Relaxed surfaces of LiLa2SbO6 (P21/c)

Miller indices refer to the conventional cell with roughly a = 5.6 Å, b = 5.7 Å, c = 9.8 Å, beta = 125.3°. A slab's termination, or an adsorbate's site, needn't be the most stable one. Unless it was free, the lattice is the bulk crystal's, which may come from another functional.

A (011) slab (12 La, 6 Li, 36 O and 6 Sb atoms), relaxed in r2SCAN with the first 22 atoms held:
60
Lattice="5.6248 0 0 -0.0334 9.8268 0 0 0 29.6096" pbc="T T F"
Li 2.829 1.778 12.477
Li 0 6.691 12.477
O 4.548 2.827 13.262
La 2.881 4.913 13.435
O 3.339 0.005 13.564
O 3.906 7.101 13.722
O 1.223 7.997 13.677
O 0.51 5.095 13.809
La 0.085 0.302 13.856
O 1.606 2.499 14.098
Sb 0.017 3.45 14.805
Sb 2.812 8.364 14.805
O 4.052 4.402 15.512
O 5.148 1.805 15.8
La 5.573 6.599 15.754
O 4.402 8.73 15.932
O 1.719 9.626 15.888
O 2.319 6.895 16.046
La 2.777 1.988 16.175
O 1.11 4.074 16.347
Li 0.033 0.21 17.133
Li 2.829 5.123 17.133
Li 2.892 8.263 8.409
O 4.191 9.49 8.741
O 3.302 6.589 8.986
La 2.859 1.709 9.079
O 3.893 3.733 9.137
O 0.555 1.713 9.202
O 1.107 4.677 9.178
O 1.37 8.794 9.32
La -0.004 6.681 9.372
Sb 5.586 0.083 10.104
Sb 2.785 5.04 10.089
O 4.122 1.136 10.977
La 5.576 3.286 11.066
O 4.391 5.432 11.246
O 5.072 8.291 11.167
O 1.715 6.27 11.297
O 2.348 3.526 11.36
La 2.709 8.44 11.54
O 1.194 0.612 11.612
O 4.435 6.133 17.956
La 2.864 8.332 18.13
O 3.314 3.339 18.288
O 0.472 8.38 18.343
O 3.961 0.637 18.387
O 1.285 1.489 18.358
La 0.065 3.548 18.405
O 1.509 5.715 18.559
Sb 0.023 6.729 19.413
Sb 2.864 1.877 19.593
O 4.141 7.725 20.165
La 0.036 0.008 20.278
O 5.133 5.057 20.423
O 4.584 2.16 20.546
O 1.783 3.266 20.549
La 2.786 5.438 20.481
O 2.269 0.359 20.622
O 1.315 7.288 20.743
Li 0.061 3.447 21.273

A (10-2) slab (12 La, 6 Li, 36 O and 6 Sb atoms), relaxed in r2SCAN:
60
Lattice="5.7337 0 0 0 9.783 0 0 0 29.4057" pbc="T T F"
Li 0.113 9.604 8.314
O 3.176 2.916 8.61
O 5.503 7.854 8.659
O 1.725 0.286 9.035
La 5.383 3.454 9.147
O 1.162 5.294 9.163
La 3.153 8.131 9.237
O 4.49 0.562 9.399
O 4.119 5.61 9.518
Sb 2.871 1.599 9.975
Sb 0.018 6.555 10.1
O 1.231 2.525 10.692
O 1.611 7.494 10.861
O 4.008 2.781 11.183
La 2.568 4.781 11.176
O 4.612 7.757 11.252
La 0.264 9.782 11.29
O 2.74 0.344 11.549
O 0.12 5.242 11.637
Li 5.694 3.29 12.49
Li 2.845 8.124 12.483
O 5.582 1.296 13.235
O 3.009 6.158 13.178
La 3.117 1.644 13.561
O 1.741 3.649 13.572
La 5.463 6.559 13.571
O 1.116 8.591 13.617
O 4.484 3.917 14.029
O 4.098 8.854 14.057
Sb 5.724 0 14.742
Sb 2.857 4.868 14.664
O 1.231 5.797 15.349
O 1.617 0.951 15.377
O 4.608 1.22 15.834
La 0.25 3.224 15.845
O 3.982 6.06 15.788
La 2.596 8.093 15.835
O 2.715 3.572 16.17
O 0.142 8.493 16.228
Li 2.827 1.578 16.915
Li 5.712 6.527 16.923
O 2.987 9.41 17.768
O 5.607 4.524 17.856
La 3.131 4.869 18.115
La 5.435 0.087 18.23
O 1.141 2.087 18.222
O 1.745 6.894 18.154
O 4.478 7.157 18.545
O 4.098 2.343 18.714
Sb 2.885 8.097 19.306
Sb 0.005 3.269 19.431
O 1.252 9.041 19.887
O 1.623 4.306 20.007
La 0.286 6.52 20.168
O 4.029 9.357 20.243
La 2.517 1.414 20.259
O 4.592 4.583 20.371
O 2.636 6.797 20.747
O 0.309 1.952 20.796
Li 2.98 5.047 21.091

A (100) slab (12 La, 6 Li, 36 O and 6 Sb atoms), relaxed in r2SCAN:
60
Lattice="5.7337 0 0 0 9.7445 0 0 0 29.4601" pbc="T T F"
Li 2.719 4.734 8.369
O 0.961 4.219 8.525
O 1.798 8.865 8.754
La 2.535 1.548 9.134
O 3.893 3.543 9.103
La 0.317 6.699 9.128
O 0.179 1.52 9.322
O 4.643 8.512 9.269
O 2.788 6.284 9.388
Sb 5.676 3.359 9.951
Sb 2.938 8.125 10.123
O 5.533 5.154 10.83
O 3.025 0.232 10.956
O 1.611 2.971 11.076
La 5.534 0.058 11.25
O 1.255 7.762 11.212
La 3.144 4.843 11.398
O 4.655 2.655 11.566
O 3.955 7.443 11.688
Li 2.953 1.603 12.53
Li 5.714 6.536 12.492
O 1.148 0.666 13.209
O 1.717 5.49 13.254
La 0.276 3.277 13.458
La 2.628 8.194 13.523
O 4.151 0.361 13.581
O 4.492 5.177 13.623
O 2.729 3.037 14.023
O 0.173 7.927 14.046
Sb 0.007 0.047 14.709
Sb 2.874 4.888 14.751
O 5.596 1.897 15.437
O 3.04 6.752 15.414
O 1.625 9.502 15.837
O 1.284 4.574 15.879
La 5.495 6.484 15.938
La 3.143 1.657 16.002
O 4.584 9.189 16.206
O 4.015 4.269 16.251
Li 0.086 3.331 16.93
Li 2.847 8.142 16.968
O 1.088 7.236 17.773
O 1.788 2.28 17.894
La 0.277 0.091 18.063
La 2.667 4.876 18.21
O 4.122 6.917 18.248
O 4.478 1.963 18.384
O 0.158 4.702 18.504
O 2.666 9.525 18.63
Sb 0.071 6.553 19.337
Sb 2.809 1.575 19.509
O 3.045 3.415 20.138
O 5.655 8.395 20.072
O 1.777 6.166 20.191
La 5.402 3.386 20.326
La 3.184 7.98 20.332
O 1.026 1.391 20.357
O 4.665 5.813 20.706
O 3.828 0.715 20.935
Li 5.586 0.2 21.091

A (11-1) slab (12 La, 6 Li, 36 O and 6 Sb atoms), relaxed in r2SCAN:
60
Lattice="7.9808 0 0 0.0236 8.032 0 0 0 27.8781" pbc="T T F"
O 4.504 0.09 7.574
O 7.443 7.86 7.954
La 5.838 1.719 8.209
La 5.63 6.373 8.346
O 5.029 4.021 8.354
Li 3.077 0.514 8.721
O 3.76 2.032 9.639
O 7.785 1.957 9.789
O 1.866 7.823 9.839
Sb 7.937 7.959 9.853
Sb 3.912 3.914 9.965
O 7.597 5.962 10.143
O 5.949 0.075 10.195
Li 0.164 3.98 10.191
O 4.261 5.803 10.269
O 2.059 4.121 10.41
La 1.925 1.891 11.641
O 4.668 3.587 11.716
La 2.061 6.248 11.726
O 0.223 0.151 11.863
O 7.597 3.602 12.028
O 3.649 0.321 12.083
La 6.063 1.638 12.113
La 6.049 5.754 12.109
O 3.682 5.963 13.486
O 5.975 7.647 13.548
O 1.926 3.271 13.629
O 0.498 5.768 13.583
Sb 0.035 3.862 13.939
Li 4.026 3.862 13.939
Li 0.047 7.878 13.939
Sb 4.038 7.878 13.939
O 6.125 4.453 14.249
O 2.077 0.077 14.33
O 7.553 1.956 14.295
O 4.37 1.761 14.392
La 2.002 1.97 15.769
La 1.989 6.086 15.765
O 4.402 7.403 15.795
O 0.454 4.122 15.85
O 7.828 7.573 16.015
La 5.991 1.476 16.152
O 3.383 4.137 16.162
La 6.126 5.833 16.237
O 5.992 3.603 17.468
O 3.79 1.92 17.609
O 0.454 1.761 17.735
Li 7.887 3.743 17.687
O 2.103 7.649 17.683
Sb 4.139 3.81 17.913
Sb 0.138 7.797 18.025
O 6.209 7.933 18.039
O 0.266 5.767 18.089
O 4.292 5.691 18.239
Li 4.975 7.209 19.157
La 2.422 1.351 19.532
O 3.022 3.703 19.524
La 2.213 6.005 19.669
O 0.632 7.896 19.924
O 3.547 7.634 20.304

A (110) slab (12 La, 6 Li, 36 O and 6 Sb atoms), relaxed in r2SCAN with the first 23 atoms held:
60
Lattice="8.032 0 0 3.9156 8.9232 0 0 0 26.3294" pbc="T T F"
La 2.333 2.582 11.327
La 6.265 2.558 11.411
O 5.977 8.726 11.636
O 3.82 6.975 11.657
O 4.453 4.074 12.017
Sb 4.058 8.895 12.104
Li 8.074 8.895 12.104
O 7.779 4.792 12.192
O 6.255 0.14 12.573
O 8.412 1.891 12.552
La 5.967 6.308 12.798
La 9.899 6.284 12.882
O 3.693 1.71 13.263
O 2.227 4.044 13.762
O 7.763 7.602 13.809
Sb 4.147 3.535 13.9
Li 8.163 3.535 13.9
O 6.066 3.026 14.038
O 4.446 8.391 13.991
O 4.6 5.359 14.537
La 6.426 0.786 14.918
La 2.326 0.762 15.002
O 10.07 6.93 15.227
O 4.222 3.269 7.378
La 2.478 4.63 8.027
O 7.47 8.764 8.122
O 5.992 1.168 8.165
Sb 4.119 1.661 8.388
O 8.552 5.917 8.489
O 3.616 6.605 8.568
Li 7.69 1.888 8.769
O 2.27 2.275 8.881
La 9.833 7.995 9.216
La 5.619 7.836 9.284
O 7.723 3.424 9.805
O 7.834 0.402 10.172
O 4.408 1.54 10.346
Sb 8.051 5.281 10.272
O 6.122 5.818 10.274
O 10.087 4.845 10.482
Li 4.022 5.461 10.577
O 8.496 7.12 10.99
O 7.989 5.199 15.192
Li 4.162 7.048 15.388
O 8.482 2.186 15.496
Sb 8.092 7.116 15.707
O 3.836 3.024 15.833
O 6.079 7.405 15.843
O 4.456 0.11 16.089
La 6.165 4.436 16.478
La 2.25 4.718 16.481
O 11.772 8.855 17.099
Li 4.373 1.617 17.237
O 6.339 2.201 17.3
Sb 8.295 1.829 17.391
O 4.391 5.685 17.47
O 7.789 6.537 17.555
O 2.097 1.11 17.677
O 8.68 3.631 17.902
La 5.577 7.581 18.052

A (10-4) slab (20 La, 10 Li, 60 O and 10 Sb atoms), relaxed in r2SCAN:
100
Lattice="5.7337 0 0 0 18.6967 0 0 0 27.6447" pbc="T T F"
O 1.88 3.642 7.927
Li 0.058 0.355 8.267
O 2.482 16.034 8.406
La 2.408 5.89 8.484
La 0.438 15.244 8.514
O 0.319 6.543 8.552
O 1.209 10.391 8.837
O 1.504 13.158 8.844
O 1.625 1.022 8.895
O 4.351 1.3 8.897
O 4.291 10.74 8.876
Sb 2.902 2.541 9.074
Sb 0.038 11.913 9.159
O 4.703 13.546 9.45
O 5.522 17.44 9.414
O 3.125 7.975 9.454
La 5.572 8.528 9.545
O 3.903 4.154 9.613
La 2.959 17.813 9.647
Li 2.98 14.288 9.928
Li 5.437 5.334 10.072
La 2.705 10.916 10.653
La 0.181 1.654 10.935
O 2.534 2.314 10.995
O 1.811 6.015 10.999
O 1.041 15.465 10.97
O 0.245 11.63 11.07
O 4.015 15.905 11.238
O 4.553 6.491 11.341
Sb 2.932 7.638 11.387
Sb 5.632 17.031 11.398
O 1.297 8.761 11.492
O 1.519 18.165 11.577
O 4.037 9.232 11.781
O 2.999 13.089 11.811
O 4.521 18.605 11.828
O 5.611 3.736 11.935
La 5.422 13.691 12.05
La 3.172 4.364 12.11
Li 0.065 10.212 12.56
Li 2.786 0.838 12.675
La 0.313 6.733 13.225
La 2.536 16.075 13.172
O 2.749 7.227 13.33
O 0.064 16.58 13.326
O 1.076 1.744 13.527
O 1.762 11.086 13.474
O 4.114 2.205 13.735
O 4.497 11.591 13.653
Sb 2.858 12.696 13.748
Sb 5.725 3.389 13.897
O 1.247 13.88 13.909
O 1.63 4.494 13.992
O 3.942 14.341 14.117
O 4.629 4.999 14.17
O 5.616 8.858 14.315
O 2.931 18.201 14.318
La 3.18 9.351 14.419
La 5.402 0.01 14.472
Li 5.653 15.246 14.97
Li 2.932 5.873 15.085
La 0.305 11.721 15.535
La 2.555 2.394 15.595
O 2.744 12.349 15.71
O 0.132 2.996 15.834
O 1.654 16.176 15.817
O 1.171 6.853 15.864
O 4.386 16.616 16.068
O 4.164 7.324 16.153
Sb 2.765 17.751 16.246
Sb 0.065 8.447 16.258
O 1.686 9.594 16.303
O 1.149 0.18 16.407
O 3.112 4.455 16.575
O 4.678 10.069 16.646
O 5.401 13.77 16.65
O 3.908 0.619 16.675
La 3.047 14.43 16.71
La 5.572 5.169 16.992
Li 2.57 10.751 17.573
Li 0.113 1.796 17.716
O 1.036 11.931 18.031
La 0.092 16.968 17.997
La 2.706 7.557 18.099
O 1.837 2.539 18.195
O 0.258 8.109 18.19
O 2.655 17.342 18.23
Sb 2.905 4.172 18.486
Sb 0.035 13.543 18.571
O 1.485 14.785 18.748
O 4.371 2.927 18.801
O 1.424 5.345 18.769
O 4.076 5.694 18.808
O 4.491 15.063 18.75
La 3.304 0.841 19.131
O 3.186 9.542 19.093
O 5.349 0.05 19.239
La 5.275 10.195 19.161
Li 2.924 15.73 19.378
O 4.747 12.443 19.718

A (12-2) slab (20 La, 10 Li, 60 O and 10 Sb atoms), relaxed in r2SCAN with the first 38 atoms held:
100
Lattice="9.783 0 0 -3.2765 10.821 0 0 0 28.6197" pbc="T T F"
La -1.685 8.429 12.243
O 5.305 0.424 12.26
O -0.965 6.13 12.587
O 3.602 8.718 12.551
La -0.047 2.743 12.683
O 0.413 0.102 12.775
O 5.24 3.147 12.808
O 3.926 5.936 12.897
Li 3.253 3.891 13.094
Li 1.615 9.302 13.094
O 2.58 1.847 13.291
O 1.266 4.636 13.381
O 6.093 7.681 13.413
La 6.554 5.04 13.506
O 7.472 1.653 13.602
O -0.372 9.886 13.637
O 1.201 7.359 13.929
La 4.915 10.175 13.946
Sb 1.627 0.427 14.31
Sb -0.012 5.837 14.31
La 4.844 1.499 14.674
O -1.225 4.316 14.691
O 0.349 1.789 14.982
O 2.288 10.022 15.018
La 3.206 6.635 15.114
O 3.667 3.994 15.207
O -1.29 7.039 15.239
O -2.603 9.828 15.329
Li 8.145 2.372 15.526
Li 6.506 7.783 15.526
O 5.833 5.738 15.722
O 2.84 0.751 15.844
O 4.52 8.527 15.812
La 0.024 8.931 15.937
O 0.942 5.544 16.033
O 6.158 2.956 16.069
O 7.731 0.429 16.36
La 1.662 3.246 16.377
O 0.214 3.556 7.895
La -0.542 5.841 8.108
O 0.975 7.769 8.246
O 2.606 5.144 8.524
Li 2.631 6.921 8.586
O 7.304 4.677 8.716
O 3.078 2.435 8.819
La 8.234 2.693 9.252
Sb 1.642 3.616 9.292
O 1.27 10.398 9.294
La 4.806 4.547 9.631
Sb 0.089 8.889 9.563
O -1.184 7.411 9.807
O 0.254 4.896 10.128
O 5.661 2.377 10.151
O 0.645 2.171 10.348
O 3.659 7.149 10.261
O -1.243 10.081 10.358
La 3.207 9.704 10.46
La 3.308 1.292 10.835
Li 8.026 5.49 10.822
O 7.818 0.798 10.89
Li -3.226 10.697 10.851
O 2.792 3.95 10.976
O 5.788 8.891 10.981
O 6.088 5.918 11.204
O 1.026 8.485 11.215
O 7.768 3.499 11.556
La 1.723 6.183 11.574
Sb 4.915 7.366 11.832
Sb 6.509 1.97 11.89
Sb 3.261 9.718 16.736
Sb 4.847 4.32 16.753
O 2.042 8.187 17.013
La 8.101 5.527 17.216
O 3.602 5.74 17.378
O 3.976 2.788 17.645
O 8.508 3.114 17.648
La 6.468 10.332 17.62
Li 1.656 6.201 17.745
O 6.939 7.782 17.681
O 5.248 0.054 17.762
Li 3.153 0.914 17.789
O 1.192 1.604 18.243
La 6.458 2.054 18.236
O -0.854 9.701 18.236
O 6.012 4.661 18.301
O -0.078 7.143 18.296
O 4.153 9.262 18.471
O 0.807 4.407 18.557
La 4.887 6.981 18.93
Sb -0.084 2.718 19.162
Sb -1.599 8.14 19.289
La 1.557 8.903 19.336
O 8.517 1.164 19.491
O 7.775 6.306 19.862
O 2.505 6.959 19.894
O 6.633 9.121 19.941
La 0.342 5.809 20.441
Li 5.68 10.521 20.526
O -0.223 8.292 20.708
O -0.145 3.487 20.888

A (21-3) slab (20 La, 10 Li, 60 O and 10 Sb atoms), relaxed in r2SCAN with the first 40 atoms held:
100
Lattice="9.8269 0 0 3.1551 10.8916 0 0 0 28.0654" pbc="T T F"
O 2.321 0.494 11.951
Sb 1.701 2.381 12.088
Sb 3.279 7.827 12.088
O 10.908 4.268 12.225
La 4.85 1.6 12.63
La 6.73 6.685 12.847
O 7.245 9.067 12.77
O 2.918 9.616 12.863
O 9.885 1.789 13.031
O 5.358 4.201 13
O 11.639 7.024 13.158
Li 8.288 0.387 13.29
Li 9.865 5.833 13.29
O 8.091 4.642 13.423
O 9.845 9.878 13.55
O 4.545 7.465 13.581
O 6.985 2.051 13.717
La 3.173 4.981 13.734
O 2.658 2.599 13.811
La 5.054 10.066 13.951
O 8.822 7.398 14.356
Sb 6.624 3.839 14.493
Sb 8.202 9.285 14.493
O 4.427 0.28 14.63
La 11.35 8.504 15.034
O 10.59 5.08 15.175
La 10.076 2.697 15.252
O 6.263 5.628 15.268
O 8.704 0.213 15.404
O 6.559 8.693 15.436
O 5.158 3.037 15.563
Li 3.384 1.846 15.695
Li 4.961 7.291 15.695
O 1.61 0.655 15.828
O 7.891 3.478 15.986
O 3.364 5.89 15.954
La 6.519 0.994 16.138
O 3.659 8.955 16.122
O 9.159 9.503 16.216
La 8.399 6.079 16.356
O 6.972 6.21 8.065
O 5.355 1.355 8.174
La 6.647 3.811 8.304
La 7.68 9.882 8.278
O 1.612 3.772 8.369
O 2.756 7.057 8.454
O 8.124 1.879 8.634
Li 11.123 8.311 8.621
Li 9.76 2.97 8.784
O 5.737 10.802 8.829
La 3.202 2.329 8.947
O 4.596 4.441 8.86
O 9.746 7.091 8.897
O 10.059 9.97 8.895
La 4.868 6.85 9.206
O 8.755 4.521 9.53
Sb 6.74 0.905 9.61
Sb 8.123 6.421 9.679
La 11.333 5.521 9.836
O 7.416 8.302 9.896
O 0.739 2.122 10.378
La 3.531 10.658 10.399
O 6.275 2.649 10.522
O 11.894 8.376 10.593
O 5.18 0.092 10.652
O 6.539 5.679 10.674
Li 4.969 4.328 10.978
O 4.755 8.635 11.01
O 7.977 0.514 11.107
Li 6.491 9.712 11.084
O 3.367 2.973 11.193
O 3.617 6.058 11.266
La 9.666 8.936 11.331
O 8.982 6.634 11.464
La 8.398 3.179 11.587
O 2.378 3.399 16.78
Sb 1.704 5.286 16.946
Sb 3.238 10.775 16.937
O 10.94 7.188 17.042
O 4 1.134 17.443
La 4.854 4.399 17.517
O 9.626 1.723 17.579
La 6.702 9.635 17.66
O 9.898 4.604 17.758
O 11.64 9.805 17.882
Li 8.218 3.29 17.954
Li 9.782 9.013 18.004
O 8.129 7.683 18.248
O 6.51 2.167 18.266
O 7.006 5.113 18.295
La 3.117 7.913 18.386
O 4.539 10.444 18.386
O 2.832 5.578 18.539
O 5.41 7.429 18.467
La 1.929 2.04 18.666
O 8.763 10.413 18.937
Sb 4.998 1.333 19.135
O 4.192 3.096 19.401
Sb 6.971 6.669 19.444
O 3.437 0.714 20.103

A (21-3) slab (20 La, 10 Li, 60 O and 10 Sb atoms), relaxed in r2SCAN with the first 35 atoms held:
100
Lattice="9.8269 0 0 3.1551 10.8916 0 0 0 27.2595" pbc="T T F"
O 1.774 1.191 11.432
Li 0 0 11.564
Li 1.578 5.446 11.564
O 11.208 9.701 11.697
O 9.807 4.044 11.824
O 4.507 1.632 11.855
O 10.102 7.109 11.991
La 6.29 10.04 12.008
O 5.775 7.657 12.085
La 5.015 4.233 12.225
O 8.784 1.565 12.63
Sb 8.164 3.452 12.767
Sb 9.741 8.898 12.767
O 7.544 5.339 12.904
La 1.485 2.671 13.308
O 3.88 10.138 13.449
La 3.365 7.756 13.526
O 9.38 10.687 13.542
O 6.521 2.86 13.71
O 1.993 5.272 13.678
O 8.275 8.095 13.837
Li 4.923 1.458 13.969
Li 6.501 6.904 13.969
O 4.727 5.713 14.102
O 3.325 0.057 14.228
O 11.008 8.536 14.26
O 3.621 3.121 14.396
La 9.636 6.052 14.412
O 9.121 3.67 14.49
La 8.361 0.246 14.63
O 5.457 8.469 15.034
Sb 3.26 4.91 15.171
Sb 4.837 10.356 15.171
O 1.062 1.351 15.309
La 7.986 9.575 15.713
O 12.564 10.467 7.143
Sb 9.338 6.026 7.831
O 7.918 2.436 7.965
Sb 8.181 0.591 8.125
O 10.954 5.288 8.728
O 3.632 7.319 8.699
La 4.75 10.5 8.684
O 1.973 2.116 8.79
La 3.444 4.898 8.874
O 9.975 10.467 8.946
O 9.33 7.602 8.963
O 8.241 5.03 9.085
O 4.717 2.957 9.337
Li 6.649 3.76 9.268
Li 8.118 9.434 9.33
O 6.334 8.314 9.457
O 3.669 0.131 9.67
O 9.299 0.714 9.69
La 9.807 3.131 9.713
La 11.419 8.246 9.894
O 5.436 5.611 10.154
Sb 3.3 1.963 10.283
Sb 4.791 7.491 10.316
O 4.054 9.344 10.549
La 7.877 6.698 10.938
O 7.223 3.18 11.025
O 2.759 3.801 10.96
O 3.126 6.775 11.219
La 6.663 0.846 11.255
O 8.51 9.272 11.255
O 7.406 6.054 15.748
O 2.911 6.696 15.935
La 6.668 3.771 16.022
O 3.154 9.74 16.013
O 5.243 1.324 16.156
Li 9.867 2.962 16.171
O 1.753 4.097 16.183
Li 11.411 8.351 16.325
O 8.039 1.704 16.568
O 4.496 4.454 16.622
O 9.823 6.988 16.553
O 10.114 10.049 16.685
O 5.807 10.636 16.865
La 2.974 2.193 17.131
O 8.949 4.374 17.384
La 5.049 7.131 17.353
Sb 6.483 0.887 17.633
Sb 8.235 6.26 17.561
O 7.601 8.154 17.68
La 11.464 5.769 18.085
O 6.586 5.555 18.282
La 3.367 10.277 18.306
O 0.799 1.834 18.395
O 6.337 2.707 18.363
O 11.757 8.233 18.387
Li 6.566 9.677 18.427
O 8.25 10.766 18.564
Li 5.163 4.276 18.715
O 4.922 8.795 18.797
La 8.722 2.757 18.996
O 3.084 4.057 18.967
La 9.729 8.866 18.964
O 7.86 0.425 19.059
O 3.693 5.415 19.119
O 9.363 6.483 19.174

A (10-4) slab (20 La, 10 Li, 60 O and 10 Sb atoms), relaxed in r2SCAN with the first 34 atoms held:
100
Lattice="5.7337 0 0 0 18.6967 0 0 0 27.063" pbc="T T F"
Sb 0 6.805 11.421
Sb 2.867 16.153 11.421
O 1.616 7.962 11.532
O 1.25 17.31 11.532
O 4.604 8.396 11.774
O 3.996 17.744 11.774
O 3.018 2.915 11.878
O 5.582 12.263 11.878
La 5.474 3.46 12.04
La 3.126 12.809 12.04
Li 0 0 12.622
Li 2.867 9.348 12.622
La 2.608 5.888 13.204
La 0.259 15.236 13.204
O 0.151 6.433 13.365
O 2.716 15.782 13.365
O 1.737 0.952 13.47
O 1.129 10.301 13.47
O 4.483 1.386 13.711
O 4.117 10.735 13.711
Sb 2.867 2.543 13.822
Sb 0 11.892 13.822
O 1.25 3.7 13.933
O 1.616 13.049 13.933
O 3.996 4.134 14.175
O 4.604 13.483 14.175
O 3.018 8.002 14.279
O 5.582 17.35 14.279
La 5.474 8.547 14.441
La 3.126 17.895 14.441
Li 0 5.087 15.023
Li 2.867 14.435 15.023
La 0.259 1.626 15.605
La 2.608 10.975 15.605
O 0.979 2.781 7.868
O 1.888 12.13 7.868
Li 0.117 8.821 8.258
Li 2.75 18.169 8.258
La 0.497 5.009 8.501
O 2.593 5.705 8.53
La 2.37 14.358 8.501
O 0.274 15.054 8.53
O 1.157 0.125 8.8
O 4.169 0.48 8.849
O 1.71 9.474 8.8
O 4.431 9.828 8.849
Sb 5.665 1.666 8.99
Sb 2.935 11.015 8.99
O 5.592 7.225 9.406
O 3.009 16.574 9.406
O 4.742 3.328 9.556
La 3.057 7.617 9.648
O 3.858 12.676 9.556
La 5.544 16.965 9.648
Li 3.211 4.44 10.077
Li 5.39 13.789 10.077
La 2.634 0.784 10.933
O 0.295 1.431 10.91
La 0.233 10.132 10.933
O 2.572 10.779 10.91
O 1.112 5.216 10.958
O 1.755 14.564 10.958
O 4.116 5.691 11.236
O 4.484 15.04 11.236
O 2.719 2.19 15.75
O 0.148 11.538 15.75
O 1.77 6.008 15.76
O 1.097 15.356 15.76
O 4.498 6.5 16.086
O 4.103 15.848 16.086
Sb 2.85 7.614 16.224
Sb 0.017 16.963 16.224
O 1.221 8.749 16.268
O 1.646 18.097 16.268
O 3.975 9.222 16.579
O 4.626 18.57 16.579
O 5.429 3.6 16.669
O 3.172 12.948 16.669
La 3.096 4.359 16.97
La 5.505 13.707 16.97
Li 2.534 0.575 17.587
Li 0.333 9.924 17.587
O 0.971 1.656 18.047
O 1.896 11.004 18.047
La 0.202 6.701 18.08
O 2.661 7.235 18.133
La 2.665 16.049 18.08
O 0.206 16.584 18.133
Sb 0.047 3.331 18.605
Sb 2.82 12.679 18.605
O 1.541 4.489 18.768
O 4.59 4.886 18.779
O 1.326 13.837 18.768
O 4.011 14.234 18.779
O 5.456 8.665 19.064
O 3.145 18.013 19.064
La 3.369 9.332 19.181
La 5.231 18.68 19.181
O 4.601 2.187 19.561
O 4 11.536 19.561

A (120) slab (20 La, 10 Li, 60 O and 10 Sb atoms), relaxed in r2SCAN with the first 36 atoms held:
100
Lattice="9.7445 0 0 3.2895 10.8518 0 0 0 27.6279" pbc="T T F"
La 1.632 5.239 11.607
Li 6.517 0.882 11.967
Li 8.162 6.308 11.967
La 4.947 7.377 12.327
O 11.115 10.069 12.404
O 4.286 5.036 12.506
O 9.567 7.753 12.688
O 6.243 9.876 12.715
La 3.302 1.677 12.767
O 7.922 2.167 12.945
O 9.159 4.715 13.022
Sb 9.775 2.837 13.184
Sb 11.42 8.263 13.184
O 0.648 0.96 13.346
O 1.884 3.508 13.423
La 6.504 3.998 13.601
O 6.853 6.65 13.653
O 3.529 8.774 13.68
O 5.52 0.639 13.862
O 1.981 6.457 13.964
La 8.149 9.15 14.041
Li 3.289 4.793 14.401
Li 4.934 10.219 14.401
La 8.174 0.436 14.761
O 4.598 3.129 14.838
O 10.803 8.947 14.94
O 3.05 0.812 15.122
O 9.47 2.935 15.149
La 9.819 5.588 15.201
O 4.695 6.078 15.379
O 5.931 8.626 15.456
Sb 4.903 1.323 15.618
Sb 6.548 6.748 15.618
O 7.165 4.871 15.78
O 8.401 7.419 15.857
La 3.277 7.909 16.035
O 6.623 0.261 7.373
O 0.254 0.483 7.612
O 11.391 6.172 7.55
O 3.232 1.812 7.695
La 2.578 3.875 7.934
Li 2.121 0.299 7.974
O 7.799 5.397 8.04
Sb 8.293 0.054 8.162
Sb 9.649 5.953 8.243
O 8.957 7.78 8.287
O 10.052 3.997 8.417
La 6.551 7.281 8.712
O 6.681 9.749 8.77
La 4.972 1.232 8.921
O 5.552 3.563 9.006
O 11.773 9.346 9.228
O 7.917 1.17 9.72
La 8.158 3.564 9.836
Li 3.287 7.958 9.805
O 4.729 6.266 9.954
O 3.039 4.005 10.197
O 9.611 6.027 10.221
La 9.761 8.589 10.367
O 4.654 9.088 10.586
O 2.479 0.796 10.66
Sb 4.926 4.389 10.68
Sb 6.501 9.843 10.729
O 7.199 7.954 10.867
O 8.396 10.507 10.888
La 9.797 0.186 11.166
O 10.001 2.754 11.23
O 6.783 4.897 11.244
O 12.025 7.553 11.42
O 5.205 2.593 11.537
O 6.767 1.838 16.122
O 2.257 4.679 16.247
O 3.394 10.34 16.196
O 8.626 10.338 16.375
La 1.635 2.291 16.542
Li 9.763 8.488 16.507
Li 8.249 3.177 16.639
La 4.824 4.386 17.202
O 4.28 2.031 17.329
O 11.009 7.125 17.273
O 9.631 4.611 17.425
O 6.214 6.798 17.645
O 9.212 1.635 17.719
La 7.129 9.578 18.024
Sb 1.708 5.158 18.127
Sb 3.355 10.695 18.123
O 1.901 0.341 18.393
O 3.464 5.949 18.443
O 3.637 8.781 18.435
La 6.543 1.422 18.592
O 2.301 3.382 18.592
O 6.632 3.804 18.674
La 8.081 5.681 18.714
Li 4.653 7.253 18.691
Li 3.259 1.64 19.033
O 8.68 8.047 18.986
O 11.408 10.44 19.091
O 4.773 0.294 19.342
La 10.874 8.106 19.417
O 10.488 5.82 19.699
